Relaxed structures from a DFT study of Ta(CH3)2NCl2 adsorbed on N-terminated ε-TaN(10-11)

They can include metastable forms and reference structures, such as a clean host or a free molecule. Learned potentials proposed many of the starting structures, and made any amorphous part.

A slab (C2Cl2H6N49Ta49), relaxed in rev-vdW-DF2 with the first 56 atoms held:
108
Lattice="10.7408 0 0 0 10.4199 0 0 0 27.5" pbc="T T F"
N 3.712 1.023 6
N 9.083 3.628 6
N 3.712 6.233 6
N 9.083 8.838 6
Ta 5.541 0 6.553
Ta 0.17 2.605 6.553
Ta 5.541 5.21 6.553
Ta 0.17 7.815 6.553
Ta 2.224 0 6.961
N 7.594 0.559 6.961
Ta 7.594 2.605 6.961
N 2.224 3.164 6.961
Ta 2.224 5.21 6.961
N 7.594 5.769 6.961
Ta 7.594 7.815 6.961
N 2.224 8.374 6.961
Ta 9.648 0 7.369
Ta 4.277 2.605 7.369
Ta 9.648 5.21 7.369
Ta 4.277 7.815 7.369
N 0.735 1.023 7.922
N 6.106 3.628 7.922
N 0.735 6.233 7.922
N 6.106 8.838 7.922
N 5.292 1.023 8.447
N 10.662 3.628 8.447
N 5.292 6.233 8.447
N 10.662 8.838 8.447
Ta 7.12 0 9
Ta 1.75 2.605 9
Ta 7.12 5.21 9
Ta 1.75 7.815 9
Ta 3.803 0 9.408
N 9.174 0.559 9.408
Ta 9.174 2.605 9.408
N 3.803 3.164 9.408
Ta 3.803 5.21 9.408
N 9.174 5.769 9.408
Ta 9.174 7.815 9.408
N 3.803 8.374 9.408
Ta 0.486 0 9.816
Ta 5.857 2.605 9.816
Ta 0.486 5.21 9.816
Ta 5.857 7.815 9.816
N 2.315 1.023 10.369
N 7.685 3.628 10.369
N 2.315 6.233 10.369
N 7.685 8.838 10.369
N 6.872 1.023 10.894
N 1.501 3.628 10.894
N 6.872 6.233 10.894
N 1.501 8.838 10.894
Ta 8.7 0 11.447
Ta 3.33 2.605 11.447
Ta 8.7 5.21 11.447
Ta 3.33 7.815 11.447
N 0.009 5.773 11.84
Ta 5.397 10.398 11.843
N 0.018 0.55 11.853
Ta 0.024 2.595 11.856
N 5.37 3.16 11.859
Ta 5.379 5.202 11.867
Ta 0.021 7.813 11.867
N 5.391 8.354 11.857
Ta 2.077 0.003 12.259
Ta 7.421 2.597 12.268
Ta 2.054 5.199 12.303
Ta 7.455 7.83 12.273
N 3.921 1.014 12.796
N 9.251 3.614 12.787
N 3.873 6.223 12.824
N 9.27 8.848 12.807
N 8.425 1.008 13.328
N 8.389 6.208 13.331
N 3.058 8.819 13.296
N 3.053 3.589 13.447
Ta 10.357 0.027 13.924
Ta 4.985 2.55 13.937
Ta 10.252 5.205 13.874
Ta 4.987 7.805 13.923
Ta 6.843 5.192 14.242
N 1.66 0.589 14.312
Ta 1.464 2.588 14.264
N 6.997 3.166 14.33
Ta 1.527 7.857 14.259
N 7.031 8.399 14.319
Ta 6.889 10.386 14.252
N 1.537 5.801 14.367
Ta 9.091 2.616 14.594
Ta 3.738 10.384 14.592
Ta 3.621 5.292 14.735
Ta 9.128 7.785 14.693
N 5.408 6.191 15.129
N 0.046 8.848 15.118
N 5.391 0.873 15.15
N 10.726 3.619 15.236
N 9.791 6.184 15.683
Cl 4.362 3.435 16.243
Ta 0.684 5.256 16.451
Cl 2.851 6.246 17.009
H 1.185 2.677 17.483
C 0.732 3.595 17.895
H 0.075 7.434 18.009
H 10.432 3.343 18.171
C 0.083 6.355 18.251
H 9.79 6.077 18.519
H 1.264 3.875 18.816
H 0.728 6.198 19.128

A slab (C2Cl2H6N49Ta49), relaxed in rev-vdW-DF2 with the first 56 atoms held:
108
Lattice="10.7408 0 0 0 10.4199 0 0 0 27.5" pbc="T T F"
N 3.712 1.023 6
N 9.083 3.628 6
N 3.712 6.233 6
N 9.083 8.838 6
Ta 5.541 0 6.553
Ta 0.17 2.605 6.553
Ta 5.541 5.21 6.553
Ta 0.17 7.815 6.553
Ta 2.224 0 6.961
N 7.594 0.559 6.961
Ta 7.594 2.605 6.961
N 2.224 3.164 6.961
Ta 2.224 5.21 6.961
N 7.594 5.769 6.961
Ta 7.594 7.815 6.961
N 2.224 8.374 6.961
Ta 9.648 0 7.369
Ta 4.277 2.605 7.369
Ta 9.648 5.21 7.369
Ta 4.277 7.815 7.369
N 0.735 1.023 7.922
N 6.106 3.628 7.922
N 0.735 6.233 7.922
N 6.106 8.838 7.922
N 5.292 1.023 8.447
N 10.662 3.628 8.447
N 5.292 6.233 8.447
N 10.662 8.838 8.447
Ta 7.12 0 9
Ta 1.75 2.605 9
Ta 7.12 5.21 9
Ta 1.75 7.815 9
Ta 3.803 0 9.408
N 9.174 0.559 9.408
Ta 9.174 2.605 9.408
N 3.803 3.164 9.408
Ta 3.803 5.21 9.408
N 9.174 5.769 9.408
Ta 9.174 7.815 9.408
N 3.803 8.374 9.408
Ta 0.486 0 9.816
Ta 5.857 2.605 9.816
Ta 0.486 5.21 9.816
Ta 5.857 7.815 9.816
N 2.315 1.023 10.369
N 7.685 3.628 10.369
N 2.315 6.233 10.369
N 7.685 8.838 10.369
N 6.872 1.023 10.894
N 1.501 3.628 10.894
N 6.872 6.233 10.894
N 1.501 8.838 10.894
Ta 8.7 0 11.447
Ta 3.33 2.605 11.447
Ta 8.7 5.21 11.447
Ta 3.33 7.815 11.447
N 0.004 0.561 11.845
Ta 5.394 5.195 11.847
N 0.011 5.763 11.844
Ta 5.387 10.415 11.845
Ta 0.015 2.597 11.859
N 5.39 3.153 11.859
Ta 0.02 7.808 11.86
N 5.382 8.377 11.857
Ta 7.444 2.603 12.287
Ta 2.074 5.209 12.252
Ta 7.444 7.822 12.27
Ta 2.061 10.416 12.253
N 3.899 1.017 12.792
N 9.263 3.624 12.803
N 3.909 6.23 12.784
N 9.28 8.844 12.814
N 3.052 3.612 13.322
N 8.418 6.208 13.348
N 3.046 8.81 13.343
N 8.382 0.97 13.403
Ta 10.34 0.011 13.912
Ta 4.987 2.613 13.944
Ta 10.362 5.215 13.903
Ta 4.973 7.833 13.928
Ta 1.516 2.623 14.248
Ta 1.511 7.782 14.248
N 1.619 0.603 14.253
N 7.005 3.208 14.331
Ta 6.853 5.213 14.262
N 1.645 5.786 14.302
N 6.984 8.385 14.292
Ta 6.864 10.379 14.428
Ta 3.679 0.056 14.617
Ta 3.723 5.249 14.59
Ta 9.091 2.613 14.684
Ta 9.073 7.781 14.657
N 0.045 3.629 15.109
N 5.258 1.022 15.168
N 5.365 6.189 15.152
N 0.069 8.788 15.242
N 9.865 1.064 15.718
H 1.944 10.197 16.54
Ta 9.92 9.915 16.788
Cl 7.326 0.159 16.872
Cl 8.716 7.615 17.075
C 1.28 10.105 17.434
H 1.579 9.19 17.976
H 1.468 0.545 18.095
C 9.642 10.165 18.965
H 9.804 0.816 19.192
H 8.631 9.907 19.317
H 10.37 9.596 19.564

A slab (C2Cl2H6N49Ta49), relaxed in rev-vdW-DF2 with the first 56 atoms held:
108
Lattice="10.7408 0 0 0 10.4199 0 0 0 27.5" pbc="T T F"
N 3.712 1.023 6
N 9.083 3.628 6
N 3.712 6.233 6
N 9.083 8.838 6
Ta 5.541 0 6.553
Ta 0.17 2.605 6.553
Ta 5.541 5.21 6.553
Ta 0.17 7.815 6.553
Ta 2.224 0 6.961
N 7.594 0.559 6.961
Ta 7.594 2.605 6.961
N 2.224 3.164 6.961
Ta 2.224 5.21 6.961
N 7.594 5.769 6.961
Ta 7.594 7.815 6.961
N 2.224 8.374 6.961
Ta 9.648 0 7.369
Ta 4.277 2.605 7.369
Ta 9.648 5.21 7.369
Ta 4.277 7.815 7.369
N 0.735 1.023 7.922
N 6.106 3.628 7.922
N 0.735 6.233 7.922
N 6.106 8.838 7.922
N 5.292 1.023 8.447
N 10.662 3.628 8.447
N 5.292 6.233 8.447
N 10.662 8.838 8.447
Ta 7.12 0 9
Ta 1.75 2.605 9
Ta 7.12 5.21 9
Ta 1.75 7.815 9
Ta 3.803 0 9.408
N 9.174 0.559 9.408
Ta 9.174 2.605 9.408
N 3.803 3.164 9.408
Ta 3.803 5.21 9.408
N 9.174 5.769 9.408
Ta 9.174 7.815 9.408
N 3.803 8.374 9.408
Ta 0.486 0 9.816
Ta 5.857 2.605 9.816
Ta 0.486 5.21 9.816
Ta 5.857 7.815 9.816
N 2.315 1.023 10.369
N 7.685 3.628 10.369
N 2.315 6.233 10.369
N 7.685 8.838 10.369
N 6.872 1.023 10.894
N 1.501 3.628 10.894
N 6.872 6.233 10.894
N 1.501 8.838 10.894
Ta 8.7 0 11.447
Ta 3.33 2.605 11.447
Ta 8.7 5.21 11.447
Ta 3.33 7.815 11.447
Ta 0.014 2.6 11.845
N 5.377 3.168 11.84
Ta 0.025 7.799 11.845
N 5.378 8.366 11.847
N 0.013 0.562 11.857
Ta 5.385 5.204 11.859
N 0.02 5.757 11.858
Ta 5.39 10.411 11.863
Ta 7.434 2.602 12.248
Ta 2.078 0.011 12.278
Ta 2.073 5.204 12.286
Ta 7.442 7.812 12.253
N 3.913 1.033 12.813
N 9.267 3.624 12.79
N 3.891 6.227 12.808
N 9.281 8.833 12.783
N 8.419 0.994 13.34
N 8.423 6.221 13.32
N 3.009 3.57 13.406
N 3.047 8.817 13.363
Ta 10.346 0.019 13.928
Ta 4.981 2.614 13.898
Ta 10.351 5.218 13.941
Ta 4.985 7.819 13.911
N 6.99 3.212 14.245
Ta 6.888 5.231 14.248
Ta 6.893 10.383 14.245
N 1.617 0.58 14.311
N 1.632 5.8 14.33
Ta 1.478 7.806 14.256
N 7.011 8.388 14.303
Ta 1.47 2.576 14.412
Ta 9.04 2.66 14.617
Ta 9.092 7.857 14.59
Ta 3.715 5.212 14.685
Ta 3.711 10.405 14.672
N 5.412 6.227 15.114
N 5.455 0.979 15.248
N 10.616 3.63 15.169
N 0.002 8.789 15.152
N 4.505 3.635 15.705
H 7.377 2.218 16.484
H 3.63 9.322 16.573
Ta 4.59 2.082 16.78
Cl 1.956 2.774 16.844
C 3.355 10.379 16.897
H 2.281 10.409 17.124
C 6.716 2.232 17.386
H 3.893 0.004 17.864
H 7.006 1.371 18.014
H 6.918 3.147 17.964
Cl 4.269 2.384 19.113

A slab (C2Cl2H6N49Ta49), relaxed in rev-vdW-DF2 with the first 56 atoms held:
108
Lattice="10.7408 0 0 0 10.4199 0 0 0 27.5" pbc="T T F"
N 3.712 1.023 6
N 9.083 3.628 6
N 3.712 6.233 6
N 9.083 8.838 6
Ta 5.541 0 6.553
Ta 0.17 2.605 6.553
Ta 5.541 5.21 6.553
Ta 0.17 7.815 6.553
Ta 2.224 0 6.961
N 7.594 0.559 6.961
Ta 7.594 2.605 6.961
N 2.224 3.164 6.961
Ta 2.224 5.21 6.961
N 7.594 5.769 6.961
Ta 7.594 7.815 6.961
N 2.224 8.374 6.961
Ta 9.648 0 7.369
Ta 4.277 2.605 7.369
Ta 9.648 5.21 7.369
Ta 4.277 7.815 7.369
N 0.735 1.023 7.922
N 6.106 3.628 7.922
N 0.735 6.233 7.922
N 6.106 8.838 7.922
N 5.292 1.023 8.447
N 10.662 3.628 8.447
N 5.292 6.233 8.447
N 10.662 8.838 8.447
Ta 7.12 0 9
Ta 1.75 2.605 9
Ta 7.12 5.21 9
Ta 1.75 7.815 9
Ta 3.803 0 9.408
N 9.174 0.559 9.408
Ta 9.174 2.605 9.408
N 3.803 3.164 9.408
Ta 3.803 5.21 9.408
N 9.174 5.769 9.408
Ta 9.174 7.815 9.408
N 3.803 8.374 9.408
Ta 0.486 0 9.816
Ta 5.857 2.605 9.816
Ta 0.486 5.21 9.816
Ta 5.857 7.815 9.816
N 2.315 1.023 10.369
N 7.685 3.628 10.369
N 2.315 6.233 10.369
N 7.685 8.838 10.369
N 6.872 1.023 10.894
N 1.501 3.628 10.894
N 6.872 6.233 10.894
N 1.501 8.838 10.894
Ta 8.7 0 11.447
Ta 3.33 2.605 11.447
Ta 8.7 5.21 11.447
Ta 3.33 7.815 11.447
Ta 0.024 2.59 11.847
N 5.382 3.158 11.844
Ta 0.016 7.81 11.845
N 5.375 8.376 11.845
N 0.02 0.548 11.859
Ta 5.39 5.203 11.86
N 0.012 5.772 11.857
Ta 5.385 10.412 11.859
Ta 7.444 2.604 12.252
Ta 2.074 5.217 12.27
Ta 7.432 7.811 12.252
Ta 2.073 10.417 12.287
N 3.892 1.019 12.803
N 9.279 3.625 12.784
N 3.91 6.239 12.814
N 9.269 8.832 12.792
N 8.423 1.007 13.322
N 3.048 3.603 13.349
N 8.416 6.205 13.343
N 3.012 8.785 13.403
Ta 10.357 0.008 13.944
Ta 4.991 2.61 13.903
Ta 10.344 5.228 13.928
Ta 4.97 7.826 13.912
Ta 6.886 0.018 14.248
Ta 6.882 5.177 14.248
N 1.635 0.603 14.33
Ta 1.483 2.608 14.263
N 7.015 3.181 14.302
N 1.613 5.78 14.292
N 6.989 8.419 14.252
Ta 1.493 7.774 14.427
Ta 9.093 2.644 14.59
Ta 9.049 7.871 14.617
Ta 3.72 0.008 14.684
Ta 3.702 5.176 14.657
N 5.415 1.025 15.109
N 10.736 3.584 15.152
N 5.44 6.182 15.242
N 10.629 8.836 15.168
N 4.499 8.881 15.717
H 7.316 7.594 16.536
Ta 4.552 7.313 16.788
Cl 1.959 7.979 16.871
Cl 3.345 5.014 17.076
C 6.654 7.498 17.431
H 6.955 6.581 17.969
H 6.843 8.355 18.095
C 4.276 7.571 18.963
H 4.432 8.645 19.182
H 3.268 7.309 19.319
H 5.01 7.013 19.566
